Relaxed point defects in BaGe2O5 (Cmce)

Each is one defect in a periodic cell, named by the atoms that it adds and removes. Nearby atoms may have rearranged, and its site needn't be the most stable one. Unless it was free, the lattice is the bulk crystal's, which may come from another functional.

N in place of one Ge atom (Ba12Ge23NO60, charge -1), loosely relaxed in HSE06:
96
Lattice="-8.319 -4.937 0 8.319 -4.937 0 0 0 14.3591" pbc="T T T"
Ba -0.024 -8.219 1.14
Ba -2.805 -3.324 1.124
Ba 2.764 -3.299 1.197
O -4.166 -5.799 1.314
O -1.449 -5.812 1.311
O 1.415 -5.804 1.297
O 4.13 -5.828 1.288
O -2.79 -8.19 1.425
O 2.735 -8.208 1.408
O -0.011 -3.271 1.407
O -1.293 -0.808 1.43
O 1.247 -0.807 1.478
Ge -0.02 -4.976 2.002
Ge 5.515 -4.951 2.004
Ge -5.557 -4.951 2.062
Ge -2.794 -6.601 2.616
Ge 2.718 -6.632 2.57
Ge -0.028 -1.78 2.632
O 2.819 -4.992 3.37
O -2.806 -4.932 3.375
O 4.098 -7.397 3.512
O -4.2 -7.335 3.532
O 1.32 -7.34 3.517
O -1.469 -2.487 3.49
O -1.402 -7.306 3.575
O 1.371 -2.434 3.587
O 5.544 -5.008 3.737
O 0.016 -4.946 3.73
O -5.585 -4.994 3.782
O -0.097 -0.213 3.948
Ge -2.855 -1.761 4.483
Ge 0.003 -6.557 4.627
Ge 2.792 -1.703 4.663
Ge 2.915 -4.986 5.121
Ge -2.763 -4.874 5.128
N -0.253 -0.23 5.187
O -1.272 -0.943 5.645
O 2.981 -3.334 5.713
O -2.785 -3.184 5.711
O 4.331 -5.862 5.798
O -4.083 -5.823 5.814
O 1.469 -5.713 5.803
O -1.325 -5.603 5.823
Ba -2.588 -8.214 5.946
O -0.037 -7.758 5.923
Ba -5.883 -3.513 5.92
Ba 0.141 -3.296 6.012
O 1.683 -1.168 5.985
Ba 0.009 -6.52 8.234
Ba -5.507 -6.558 8.268
Ba 5.512 -6.574 8.286
O -1.436 -9 8.529
O 4.205 -4.053 8.549
O -4.195 -4.046 8.543
O 1.353 -4.031 8.547
O 1.425 -8.972 8.552
O -2.757 -6.605 8.642
O 2.773 -6.596 8.647
O -1.353 -4.022 8.553
O -0.015 -1.667 8.639
Ge -0.002 -9.839 9.205
Ge -2.769 -4.905 9.218
Ge 2.772 -4.898 9.224
Ge -2.768 -8.19 9.785
Ge 2.773 -8.186 9.785
Ge 0.001 -3.236 9.797
O -5.537 -4.896 10.606
O 0.004 -4.887 10.609
O 5.55 -4.903 10.605
O -1.385 -7.456 10.776
O 1.413 -7.451 10.81
O -4.15 -2.51 10.767
O -1.371 -2.506 10.808
O 1.384 -2.504 10.792
O 4.183 -2.52 10.807
O 0.005 -9.827 10.948
O -2.764 -4.892 10.959
O 2.774 -4.887 10.964
Ge 0.002 -8.173 11.746
Ge -2.773 -3.235 11.752
Ge 2.773 -3.232 11.759
Ge -5.553 -4.889 12.34
Ge -0.004 -4.889 12.344
Ge 5.538 -4.89 12.34
O -0.008 -6.595 12.923
O -2.774 -1.655 12.928
O 2.763 -1.652 12.934
O -1.353 -8.978 13.024
O 1.336 -8.986 13.033
O -4.127 -4.03 13.016
O -1.432 -4.04 13.032
O 1.42 -4.033 13.029
O 4.114 -4.04 13.031
Ba -2.784 -6.544 13.182
Ba 2.767 -6.536 13.18
Ba -0.005 -1.604 13.184

N in place of one Ge atom (Ba12Ge23NO60, charge -2, atomic moments summing to 0.8 μB), loosely relaxed in HSE06:
96
Lattice="-8.319 -4.937 0 8.319 -4.937 0 0 0 14.3591" pbc="T T T"
Ba -2.803 -3.331 1.145
Ba 2.759 -3.311 1.228
Ba -0.034 -8.27 1.28
O -4.156 -5.808 1.299
O -1.449 -5.832 1.316
O 1.4 -5.834 1.296
O 4.092 -5.844 1.266
O -1.35 -0.858 1.312
O -2.785 -8.199 1.421
O 2.72 -8.227 1.417
O 0.006 -3.284 1.406
O 1.272 -0.86 1.433
Ge -5.558 -4.98 2.045
Ge -0.021 -4.986 2.001
Ge 5.51 -4.984 1.954
Ge -2.794 -6.61 2.623
Ge 2.716 -6.641 2.58
Ge -0.026 -1.782 2.659
O 2.764 -4.991 3.361
O -2.822 -4.94 3.369
O -1.516 -2.523 3.418
O 4.088 -7.402 3.518
O -4.218 -7.335 3.504
O 1.313 -7.328 3.547
O -1.406 -7.28 3.616
O 1.37 -2.445 3.622
O -0.285 -0.191 3.629
O 5.424 -5.013 3.681
O -0.006 -4.932 3.726
O -5.612 -5.007 3.766
Ge -2.838 -1.748 4.483
Ge 0.021 -6.512 4.676
Ge 2.809 -1.699 4.683
N 7.926 -5.074 4.948
Ge 2.911 -4.97 5.109
Ge -2.739 -4.874 5.122
O -1.361 -0.993 5.522
O 3.022 -3.328 5.714
O -2.807 -3.195 5.707
O -4.032 -5.855 5.796
O 4.285 -5.883 5.794
O 1.453 -5.652 5.805
O -1.292 -5.559 5.839
Ba -2.506 -8.296 5.888
Ba -5.893 -3.528 5.893
O 0.004 -7.696 5.992
Ba 0.136 -3.196 5.987
O 1.762 -1.147 6.031
Ba 5.516 -6.574 8.219
Ba 0.019 -6.49 8.239
Ba -5.471 -6.565 8.255
O -1.424 -9.004 8.531
O -4.183 -4.045 8.545
O 1.437 -8.964 8.563
O 4.22 -4.055 8.557
O -1.347 -4.005 8.566
O 1.367 -4.021 8.558
O -0.006 -1.661 8.644
O -2.741 -6.599 8.654
O 2.783 -6.591 8.655
Ge 0.012 -9.835 9.212
Ge -2.758 -4.898 9.226
Ge 2.785 -4.894 9.231
Ge -2.752 -8.191 9.788
Ge 2.783 -8.184 9.789
Ge 0.013 -3.227 9.804
O -5.521 -4.897 10.609
O 0.018 -4.88 10.616
O 5.566 -4.906 10.605
O -1.365 -7.458 10.775
O 1.431 -7.454 10.829
O -4.135 -2.511 10.762
O -1.351 -2.504 10.828
O 1.4 -2.501 10.797
O 4.205 -2.527 10.825
O 0.021 -9.828 10.955
O -2.75 -4.891 10.968
O 2.787 -4.888 10.971
Ge 0.012 -8.177 11.76
Ge -2.764 -3.232 11.756
Ge 2.783 -3.232 11.767
Ge -5.548 -4.892 12.343
Ge 0.001 -4.888 12.349
Ge 5.545 -4.893 12.34
O -0.003 -6.593 12.925
O -2.775 -1.658 12.926
O 2.776 -1.654 12.937
O -1.348 -8.976 13.023
O 1.342 -8.993 13.042
O -4.123 -4.03 13.016
O -1.427 -4.044 13.042
O 1.427 -4.034 13.033
O 4.122 -4.047 13.039
Ba -2.77 -6.552 13.212
Ba 2.762 -6.545 13.209
Ba -0.002 -1.602 13.23

N in place of one Ge atom (Ba12Ge23NO60, charge -3), loosely relaxed in HSE06:
96
Lattice="-8.319 -4.937 0 8.319 -4.937 0 0 0 14.3591" pbc="T T T"
Ba -2.776 -3.323 1.206
Ba 2.773 -3.323 1.208
Ba -0.004 -8.297 1.279
O -1.425 -5.857 1.259
O 1.42 -5.859 1.259
O -4.105 -5.832 1.259
O 4.099 -5.833 1.257
O -1.352 -0.867 1.342
O 1.345 -0.866 1.348
O -2.759 -8.233 1.403
O 2.754 -8.234 1.403
O -0.001 -3.297 1.39
Ge -5.514 -5.002 2
Ge -0.002 -5.019 1.954
Ge 5.509 -5.003 1.996
Ge -2.766 -6.647 2.579
Ge 2.76 -6.648 2.578
Ge -0.002 -1.829 2.664
O -2.782 -4.984 3.331
O 2.777 -4.985 3.33
O -4.186 -7.385 3.444
O 4.18 -7.387 3.443
O -1.367 -7.306 3.559
O 1.361 -7.308 3.558
O -1.452 -2.486 3.555
O 1.446 -2.482 3.56
O -0.014 -0.161 3.621
O -5.521 -5.039 3.726
O 5.511 -5.04 3.722
O -0.002 -4.938 3.669
Ge -2.877 -1.752 4.643
Ge 2.875 -1.75 4.649
Ge 0 -6.491 4.665
N -0.007 -0.458 4.838
Ge -2.768 -4.957 5.088
Ge 2.77 -4.957 5.087
O -3.023 -3.339 5.7
O 3.02 -3.34 5.699
O -3.987 -6.022 5.758
O 3.989 -6.023 5.758
O -1.291 -5.562 5.801
O 1.293 -5.562 5.8
Ba 5.88 -3.515 5.847
O 0 -7.744 5.925
Ba -5.881 -3.513 5.851
Ba 0.001 -2.985 5.903
O -1.828 -1.1 5.962
O 1.834 -1.101 5.975
Ba -5.468 -6.588 8.215
Ba 5.469 -6.587 8.207
Ba 0.001 -6.463 8.152
O -1.426 -8.969 8.568
O 1.425 -8.968 8.568
O -4.206 -4.057 8.575
O 4.206 -4.057 8.575
O -1.361 -4.01 8.58
O 1.361 -4.01 8.581
O -2.747 -6.594 8.679
O 2.748 -6.594 8.678
O -0.001 -1.659 8.663
Ge 0 -9.833 9.22
Ge -2.77 -4.896 9.246
Ge 2.77 -4.897 9.246
Ge -2.76 -8.192 9.801
Ge 2.76 -8.191 9.801
Ge 0 -3.226 9.808
O -5.549 -4.904 10.627
O 0 -4.883 10.622
O 5.549 -4.905 10.626
O -1.405 -7.457 10.833
O 1.406 -7.457 10.834
O -4.183 -2.523 10.823
O -1.37 -2.505 10.835
O 1.37 -2.505 10.835
O 4.183 -2.523 10.824
O 0 -9.825 10.966
O -2.77 -4.888 10.988
O 2.77 -4.888 10.988
Ge 0 -8.175 11.77
Ge -2.774 -3.229 11.773
Ge 2.774 -3.229 11.774
Ge -5.548 -4.892 12.36
Ge -0.001 -4.887 12.355
Ge 5.546 -4.892 12.359
O -0.001 -6.591 12.934
O -2.776 -1.657 12.943
O 2.774 -1.657 12.944
O -1.342 -8.99 13.049
O 1.34 -8.99 13.049
O -4.122 -4.041 13.046
O -1.426 -4.04 13.049
O 1.424 -4.04 13.05
O 4.12 -4.041 13.046
Ba -2.765 -6.551 13.217
Ba 2.763 -6.55 13.217
Ba -0.001 -1.607 13.247

F in place of one O atom (Ba12FGe24O59, charge -1), loosely relaxed in r2SCAN:
96
Lattice="-8.319 -4.937 0 8.319 -4.937 0 0 0 14.3591" pbc="T T T"
Ba 0.001 -8.266 1.133
Ba -2.76 -3.317 1.135
Ba 2.763 -3.319 1.136
O -4.118 -5.83 1.3
O -1.426 -5.834 1.299
O 1.43 -5.835 1.298
O 4.122 -5.83 1.3
O -1.328 -0.875 1.341
O 1.332 -0.875 1.342
O -2.779 -8.208 1.398
O 2.783 -8.208 1.397
O 0.002 -3.271 1.423
Ge -5.535 -4.97 2.006
Ge 0.002 -4.983 1.999
Ge 5.538 -4.97 2.006
Ge -2.777 -6.633 2.574
Ge 2.78 -6.632 2.573
Ge 0.001 -1.69 2.613
O -2.773 -4.972 3.373
O 2.774 -4.972 3.373
F 0 -0.063 3.437
O -1.388 -7.381 3.54
O 1.39 -7.381 3.538
O -4.178 -7.355 3.551
O 4.179 -7.355 3.552
O -1.382 -2.425 3.564
O 1.383 -2.425 3.566
O -5.555 -4.97 3.743
O 0.001 -5.006 3.741
O 5.556 -4.969 3.743
Ge 0.002 -6.678 4.562
Ge -2.752 -1.683 4.576
Ge 2.754 -1.683 4.576
Ge -2.771 -4.979 5.122
Ge 2.774 -4.978 5.122
O -2.788 -3.289 5.71
O 2.79 -3.289 5.711
O 0.002 -8.13 5.779
O -4.18 -5.847 5.811
O -1.347 -5.826 5.808
O 1.351 -5.828 5.807
O 4.182 -5.847 5.812
Ba -5.55 -3.334 5.926
Ba 5.552 -3.332 5.925
O -1.523 -0.984 5.889
O 1.526 -0.982 5.889
Ba 0.003 -3.334 5.955
Ge 0.001 -0.049 6.363
Ba -5.528 -6.56 8.33
Ba 5.53 -6.561 8.331
Ba 0.001 -6.527 8.29
O -1.52 -8.895 8.517
O 1.522 -8.895 8.516
O -1.341 -4.055 8.521
O 1.344 -4.056 8.522
O -4.176 -4.021 8.51
O 4.179 -4.022 8.509
O -2.793 -6.587 8.617
O 2.796 -6.587 8.616
O 0.001 -1.755 8.639
Ge 0.001 -9.818 8.974
Ge -2.773 -4.897 9.206
Ge 2.776 -4.898 9.206
Ge -2.78 -8.173 9.777
Ge 2.782 -8.174 9.776
Ge 0.001 -3.254 9.796
O -5.516 -4.913 10.577
O 0.001 -4.914 10.601
O 5.518 -4.913 10.577
O 0.002 -9.812 10.757
O -1.409 -7.429 10.79
O 1.41 -7.429 10.788
O -4.16 -2.517 10.791
O -1.387 -2.526 10.802
O 1.388 -2.526 10.803
O 4.16 -2.517 10.79
O -2.77 -4.914 10.955
O 2.772 -4.915 10.954
Ge 0.001 -8.22 11.676
Ge -2.774 -3.265 11.767
Ge 2.776 -3.266 11.767
Ge -5.534 -4.934 12.314
Ge 0.001 -4.934 12.345
Ge 5.536 -4.934 12.315
O 0.001 -6.64 12.922
O -2.779 -1.691 12.94
O 2.781 -1.691 12.94
O -1.327 -9.037 12.974
O 1.329 -9.037 12.974
O -4.122 -4.069 13.032
O -1.426 -4.071 13.041
O 1.428 -4.071 13.041
O 4.124 -4.069 13.032
Ba 0.001 -1.627 13.143
Ba -2.758 -6.582 13.183
Ba 2.761 -6.58 13.184

F in place of one O atom (Ba12FGe24O59, atomic moments summing to 0.8 μB), loosely relaxed in r2SCAN:
96
Lattice="-8.319 -4.937 0 8.319 -4.937 0 0 0 14.3591" pbc="T T T"
Ba 0.001 -8.232 1.086
Ba -2.769 -3.308 1.124
Ba 2.772 -3.308 1.124
O -4.144 -5.817 1.311
O -1.434 -5.815 1.284
O 1.436 -5.817 1.284
O 4.146 -5.816 1.31
O -2.783 -8.198 1.402
O 2.786 -8.199 1.402
O 0.002 -3.257 1.41
O -1.282 -0.816 1.447
O 1.285 -0.816 1.447
Ge 0.001 -4.976 1.977
Ge -5.532 -4.942 2.052
Ge 5.535 -4.942 2.052
Ge -2.772 -6.628 2.568
Ge 2.775 -6.628 2.568
Ge 0.002 -1.742 2.62
O -2.781 -4.971 3.368
O 2.784 -4.971 3.368
O -4.163 -7.366 3.548
O -1.375 -7.377 3.519
O 1.379 -7.378 3.521
O 4.168 -7.366 3.546
O -1.38 -2.43 3.587
O 1.384 -2.43 3.587
O 0.002 -4.972 3.719
O -5.564 -4.968 3.79
O 5.567 -4.968 3.79
F 0.001 -0.11 3.799
Ge 0.002 -6.633 4.529
Ge -2.788 -1.71 4.58
Ge 2.791 -1.71 4.58
Ge -2.778 -4.985 5.118
Ge 2.781 -4.985 5.118
O -2.805 -3.302 5.717
O 2.808 -3.301 5.717
Ge 0.001 -0.061 5.732
O 0.003 -8.092 5.751
O -4.172 -5.866 5.823
O 4.173 -5.867 5.823
O -1.346 -5.821 5.796
O 1.349 -5.821 5.796
O -1.541 -1.015 5.897
O 1.543 -1.014 5.896
Ba 0.001 -3.36 6.006
Ba -5.547 -3.328 6.005
Ba 5.55 -3.327 6.005
Ba -5.54 -6.564 8.322
Ba 0.002 -6.567 8.283
Ba 5.544 -6.566 8.322
O -1.439 -8.978 8.503
O 1.442 -8.979 8.501
O -1.342 -4.056 8.502
O 1.346 -4.055 8.503
O 4.199 -4.05 8.506
O -4.196 -4.049 8.507
O -2.772 -6.615 8.604
O 2.775 -6.616 8.604
O 0.002 -1.691 8.607
Ge 0.002 -9.847 9.159
Ge -2.769 -4.913 9.19
Ge 2.773 -4.914 9.19
Ge -2.773 -8.191 9.771
Ge 2.776 -8.191 9.771
Ge 0.001 -3.256 9.771
O -5.542 -4.916 10.579
O 0.001 -4.918 10.575
O 5.544 -4.916 10.579
O -1.393 -7.452 10.766
O 1.393 -7.453 10.763
O -4.163 -2.519 10.772
O -1.383 -2.52 10.767
O 1.384 -2.52 10.769
O 4.163 -2.519 10.769
O 0.001 -9.846 10.91
O -2.771 -4.913 10.936
O 2.773 -4.913 10.936
Ge 0.001 -8.195 11.726
Ge -2.771 -3.257 11.745
Ge 2.773 -3.257 11.745
Ge -5.541 -4.914 12.321
Ge 0.001 -4.917 12.319
Ge 5.544 -4.915 12.321
O 0.001 -6.621 12.913
O -2.766 -1.679 12.924
O 2.769 -1.679 12.924
O -1.341 -9.002 13.01
O 1.343 -9.001 13.009
O -4.115 -4.057 13.015
O -1.424 -4.055 13.013
O 1.426 -4.056 13.014
O 4.117 -4.056 13.014
Ba -2.773 -6.561 13.178
Ba 2.775 -6.561 13.178
Ba 0.001 -1.626 13.166

F in place of one O atom (Ba32FGe64O159, charge +1), relaxed in r2SCAN:
256
Lattice="-11.092 9.8739 0 -11.092 -9.8739 0 0 9.8739 14.3591" pbc="T T T"
Ba -11.092 -8.21 1.079
Ba -13.867 -3.31 1.148
Ba -8.317 -3.31 1.148
Ba -16.637 1.632 1.143
Ba -11.092 1.61 1.146
Ba -5.547 1.632 1.143
Ba -13.883 6.546 1.127
Ba -8.3 6.546 1.127
O -12.517 -5.823 1.34
O -9.667 -5.823 1.341
O -18.009 -0.885 1.343
O -15.302 -0.88 1.342
O -12.443 -0.883 1.34
O -9.741 -0.883 1.34
O -6.882 -0.88 1.342
O -4.175 -0.885 1.342
O -18.068 4.049 1.344
O -12.522 4.045 1.328
O -9.661 4.045 1.328
O -4.116 4.049 1.344
O -15.213 4.057 1.337
O -6.97 4.058 1.336
O -16.639 -3.258 1.439
O -11.092 -3.255 1.435
O -5.544 -3.257 1.439
O -19.42 1.671 1.448
O -13.869 1.679 1.438
O -8.315 1.679 1.438
O -2.763 1.671 1.448
O -11.092 6.587 1.425
O -12.387 9.024 1.43
O -9.797 9.024 1.43
Ge -11.092 -4.955 2.027
Ge -13.869 -0.022 2.032
Ge -8.315 -0.022 2.032
Ge -16.641 4.912 2.032
Ge -11.092 4.876 2.026
Ge -5.543 4.912 2.032
Ge -19.405 -0.015 2.062
Ge -2.779 -0.015 2.062
Ge -16.634 -1.686 2.604
Ge -11.092 -1.682 2.608
Ge -5.549 -1.686 2.604
Ge -19.417 3.253 2.612
Ge -13.869 3.252 2.603
Ge -8.314 3.252 2.603
Ge -2.766 3.252 2.612
Ge -11.092 8.09 2.561
O -13.857 -4.961 3.41
O -8.326 -4.961 3.41
O -16.668 -0.025 3.408
O -11.092 -0.02 3.41
O -5.515 -0.024 3.408
O -13.858 4.921 3.402
O -8.325 4.921 3.402
O -15.256 -2.417 3.599
O -12.479 -2.417 3.593
O -9.704 -2.417 3.592
O -6.927 -2.417 3.599
O -20.812 2.503 3.594
O -18.033 2.515 3.599
O -15.255 2.521 3.592
O -12.478 2.523 3.589
O -9.705 2.524 3.589
O -6.928 2.521 3.592
O -4.15 2.516 3.6
O -1.37 2.503 3.592
O -15.238 7.455 3.576
O -12.441 7.496 3.638
O -9.741 7.496 3.637
O -6.945 7.455 3.577
F -11.091 9.889 3.582
O -11.092 -4.947 3.77
O -13.876 -0.021 3.776
O -8.307 -0.021 3.776
O -16.64 4.917 3.776
O -11.092 4.918 3.767
O -5.543 4.917 3.776
O -13.804 9.853 3.806
O -8.379 9.853 3.807
Ge -11.092 -6.599 4.571
Ge -13.864 -1.682 4.58
Ge -8.32 -1.681 4.58
Ge -16.639 3.256 4.579
Ge -11.092 3.253 4.578
Ge -5.544 3.256 4.579
Ge -13.889 8.185 4.589
Ge -8.294 8.185 4.589
Ge -13.867 4.914 5.146
Ge -8.317 4.914 5.146
Ge -16.633 -0.022 5.153
Ge -11.092 -0.02 5.154
Ge -5.55 -0.022 5.153
Ge -19.41 4.919 5.154
Ge -2.773 4.918 5.154
Ge -11.092 9.852 5.388
O -13.864 -3.256 5.749
O -8.319 -3.256 5.749
O -16.636 1.679 5.747
O -11.092 1.683 5.746
O -5.548 1.679 5.747
O -13.861 6.621 5.739
O -8.322 6.621 5.739
O -15.214 -0.883 5.848
O -12.519 -0.88 5.846
O -9.665 -0.88 5.846
O -6.97 -0.883 5.848
O -20.839 4.052 5.839
O -17.985 4.057 5.848
O -15.29 4.058 5.844
O -12.44 4.059 5.843
O -9.744 4.059 5.843
O -6.893 4.058 5.844
O -4.199 4.057 5.848
O -1.344 4.051 5.839
O -15.21 8.987 5.841
O -6.973 8.988 5.841
O -11.092 11.569 5.796
O -12.532 8.985 5.909
O -9.652 8.985 5.908
Ba -11.092 -3.305 6.041
Ba -13.863 1.627 6.04
Ba -8.32 1.627 6.04
Ba -11.092 6.528 6.06
Ba -16.643 6.557 6.05
Ba -5.54 6.557 6.05
Ba -13.895 11.525 6.055
Ba -8.289 11.525 6.055
Ba -13.863 -1.605 8.332
Ba -8.32 -1.605 8.332
Ba -16.636 3.334 8.34
Ba -11.092 3.33 8.337
Ba -5.547 3.334 8.341
Ba -11.092 13.216 8.348
Ba -13.875 8.262 8.365
Ba -8.309 8.262 8.365
O -15.21 0.904 8.52
O -12.518 0.904 8.521
O -9.666 0.904 8.521
O -6.973 0.904 8.521
O -20.836 5.842 8.521
O -17.984 5.842 8.522
O -15.291 5.839 8.521
O -12.438 5.839 8.522
O -9.746 5.84 8.522
O -6.892 5.839 8.521
O -4.199 5.842 8.523
O -1.347 5.842 8.521
O -15.212 10.776 8.52
O -12.515 10.774 8.518
O -9.668 10.774 8.517
O -6.972 10.776 8.52
O -11.092 -1.661 8.62
O -13.864 3.277 8.62
O -8.319 3.277 8.621
O -16.641 8.214 8.62
O -11.092 8.215 8.622
O -5.542 8.214 8.62
O -13.864 13.151 8.617
O -8.319 13.151 8.617
Ge -11.092 0.041 9.21
Ge -19.411 4.98 9.212
Ge -13.865 4.979 9.214
Ge -8.319 4.979 9.214
Ge -2.773 4.98 9.212
Ge -16.64 9.917 9.212
Ge -11.092 9.916 9.222
Ge -5.543 9.917 9.212
Ge -13.865 1.702 9.787
Ge -8.318 1.702 9.787
Ge -16.639 6.64 9.79
Ge -11.092 6.637 9.792
Ge -5.544 6.64 9.79
Ge -13.866 11.578 9.789
Ge -8.317 11.578 9.788
Ge -11.092 16.512 9.787
O -13.864 0.042 10.594
O -8.319 0.042 10.594
O -16.64 4.98 10.594
O -11.092 4.976 10.596
O -5.543 4.98 10.594
O -13.863 9.917 10.593
O -8.32 9.917 10.593
O -11.092 14.853 10.594
O -15.251 2.438 10.775
O -12.48 2.439 10.776
O -9.704 2.439 10.776
O -6.933 2.438 10.776
O -20.8 7.377 10.778
O -18.025 7.377 10.778
O -15.253 7.376 10.777
O -12.479 7.374 10.776
O -9.705 7.374 10.776
O -6.931 7.376 10.776
O -4.158 7.377 10.778
O -1.384 7.377 10.778
O -15.251 12.314 10.774
O -12.477 12.311 10.773
O -9.707 12.311 10.772
O -6.933 12.314 10.774
O -11.092 0.045 10.955
O -13.865 4.979 10.958
O -8.319 4.979 10.958
O -16.638 9.917 10.957
O -11.092 9.914 10.963
O -5.546 9.918 10.957
O -13.863 14.853 10.957
O -8.32 14.853 10.957
Ge -11.092 1.706 11.755
Ge -19.411 6.639 11.761
Ge -13.866 6.639 11.763
Ge -8.317 6.64 11.764
Ge -2.772 6.639 11.761
Ge -16.635 11.578 11.76
Ge -11.092 11.577 11.763
Ge -5.548 11.578 11.76
Ge -16.64 4.981 12.339
Ge -11.092 4.98 12.34
Ge -5.543 4.981 12.339
Ge -19.406 9.918 12.337
Ge -13.863 9.916 12.338
Ge -8.32 9.916 12.338
Ge -2.777 9.918 12.337
Ge -11.092 14.854 12.337
O -11.092 3.275 12.934
O -19.414 8.217 12.937
O -13.864 8.214 12.931
O -8.32 8.214 12.931
O -2.769 8.217 12.937
O -16.637 13.152 12.93
O -11.092 13.152 12.929
O -5.547 13.152 12.93
O -12.439 0.9 13.031
O -9.745 0.9 13.031
O -18.067 5.842 13.031
O -15.213 5.839 13.031
O -12.519 5.839 13.031
O -9.665 5.839 13.031
O -6.971 5.84 13.031
O -4.117 5.843 13.031
O -17.982 10.778 13.032
O -15.291 10.776 13.028
O -12.439 10.778 13.03
O -9.745 10.778 13.029
O -6.893 10.776 13.028
O -4.201 10.778 13.031
O -12.517 15.716 13.031
O -9.666 15.716 13.032
Ba -13.873 3.341 13.204
Ba -8.311 3.341 13.204
Ba -16.631 8.266 13.207
Ba -11.092 8.267 13.219
Ba -5.552 8.266 13.207
Ba -13.868 13.204 13.21
Ba -8.315 13.204 13.21
Ba -11.092 18.139 13.173

F in place of one O atom (Ba12FGe24O59, charge +1), loosely relaxed in HSE06:
96
Lattice="-8.319 -4.937 0 8.319 -4.937 0 0 0 14.3591" pbc="T T T"
Ba 0.001 -8.255 1.039
Ba -2.789 -3.342 1.101
Ba 2.791 -3.342 1.101
O 1.434 -5.85 1.322
O -4.142 -5.84 1.337
O -1.432 -5.848 1.32
O 4.144 -5.839 1.336
O -2.769 -8.222 1.44
O 2.771 -8.222 1.441
O 0.001 -3.306 1.412
O -1.296 -0.869 1.422
O 1.299 -0.869 1.42
Ge -5.54 -4.974 2.044
Ge 0.001 -5.013 1.999
Ge 5.542 -4.974 2.045
Ge 0.002 -1.801 2.547
Ge -2.766 -6.644 2.591
Ge 2.769 -6.644 2.591
O -2.784 -4.985 3.388
O 2.787 -4.985 3.388
O -4.166 -7.366 3.563
O -1.371 -7.373 3.569
O 1.377 -7.374 3.573
O 4.171 -7.365 3.56
O -1.346 -2.389 3.624
O 1.351 -2.39 3.62
F 0.002 -0.011 3.567
O 0.002 -4.973 3.734
O -5.595 -4.98 3.783
O 5.598 -4.979 3.783
Ge 0.001 -6.619 4.551
Ge -2.792 -1.703 4.567
Ge 2.795 -1.703 4.567
Ge -2.771 -4.976 5.127
Ge 2.773 -4.976 5.127
Ge 0.001 -0.038 5.372
O -2.77 -3.274 5.71
O 2.772 -3.274 5.71
O 0.001 -8.197 5.766
O -4.196 -5.835 5.812
O -1.347 -5.835 5.805
O 1.349 -5.834 5.806
O 4.198 -5.837 5.811
O -1.436 -0.902 5.884
O 1.438 -0.904 5.882
Ba 0.001 -3.366 6.049
Ba -5.524 -3.311 6.052
Ba 5.525 -3.31 6.052
Ba -5.544 -6.557 8.377
Ba 0.001 -6.552 8.359
Ba 5.547 -6.558 8.378
O -1.421 -8.991 8.513
O 1.423 -8.992 8.512
O -4.198 -4.052 8.515
O -1.348 -4.053 8.511
O 1.35 -4.052 8.512
O 4.2 -4.053 8.514
O -2.773 -6.613 8.613
O 2.775 -6.613 8.613
O 0.001 -1.674 8.615
Ge 0.002 -9.848 9.204
Ge -2.771 -4.911 9.194
Ge 2.774 -4.911 9.194
Ge -2.773 -8.191 9.778
Ge 2.775 -8.191 9.778
Ge 0.001 -3.256 9.773
O -5.547 -4.904 10.588
O 0.001 -4.906 10.584
O 5.549 -4.904 10.588
O -1.386 -7.462 10.759
O 1.386 -7.462 10.757
O -4.16 -2.523 10.764
O -1.384 -2.525 10.76
O 1.384 -2.525 10.762
O 4.16 -2.524 10.761
O 0.001 -9.842 10.94
O -2.773 -4.905 10.932
O 2.775 -4.905 10.932
Ge 0.001 -8.188 11.739
Ge -2.771 -3.255 11.74
Ge 2.773 -3.255 11.74
Ge -5.544 -4.908 12.325
Ge 0.001 -4.911 12.321
Ge 5.546 -4.908 12.325
O 0.001 -6.613 12.907
O -2.767 -1.673 12.911
O 2.77 -1.673 12.91
O -1.348 -8.99 13.01
O 1.35 -8.989 13.009
O -4.117 -4.053 13.008
O -1.423 -4.052 13.004
O 1.425 -4.053 13.005
O 4.12 -4.052 13.007
Ba -2.774 -6.555 13.147
Ba 2.777 -6.556 13.147
Ba 0.001 -1.618 13.129
